Relaxed structures: P63/mmc BN(0001) on R-3 ZnTiO3(0001)

4 cells of BN(0001) on 1 of ZnTiO3(0001), with [1-210] along [1-210]; the film is strained by +1.3% and +1.3% in the plane and +0.5% along its normal. The learned potential PET-MAD placed the film on the substrate, for up to three pairs of terminations. DFT then relaxed up to 6 Å on each side of the interface, with the rest of the substrate held and the rest of the film rigid, and the same atoms of each slab alone.

The slab of R-3 ZnTiO3(0001) alone (24 O, 8 Ti and 8 Zn atoms), relaxed in r2SCAN+rVV10:
40
Lattice="5.0694 0 0 -2.5347 4.3902 0 0 0 30.24" pbc="T T F"
Zn 2.531 4.39 6.884
O 3.213 0.046 7.116
O 0.966 1.579 7.117
O 3.417 2.761 7.117
Ti -0.003 2.925 7.942
Ti 2.533 1.462 8.428
O -0.863 1.6 9.295
O 1.575 2.839 9.298
O -0.716 4.333 9.297
Zn 2.534 4.388 10.158
Zn 0 2.926 10.876
O 3.517 0.088 11.718
O 0.852 1.301 11.718
O 3.235 3.002 11.718
Ti 2.535 1.463 12.533
Ti 0 0 13.095
O 1.682 0.163 13.91
O 4.087 1.375 13.91
O 1.835 2.852 13.91
Zn 0 2.927 14.742
Zn 2.535 1.463 15.493
O 0.7 1.538 16.326
O -1.553 3.015 16.326
O 0.852 4.227 16.326
Ti 0 0 17.141
Ti 0 2.927 17.702
O -0.7 1.389 18.517
O 1.682 3.09 18.517
O -0.982 4.302 18.517
Zn 2.535 1.464 19.36
Zn 0 0.001 20.073
O 3.249 0.059 20.944
O 0.96 1.55 20.944
O 3.395 2.787 20.944
Ti 0 2.929 21.818
Ti 2.535 1.466 22.295
O -0.885 1.629 23.12
O 1.569 2.813 23.12
O -0.684 4.346 23.12
Zn 0 0.002 23.353
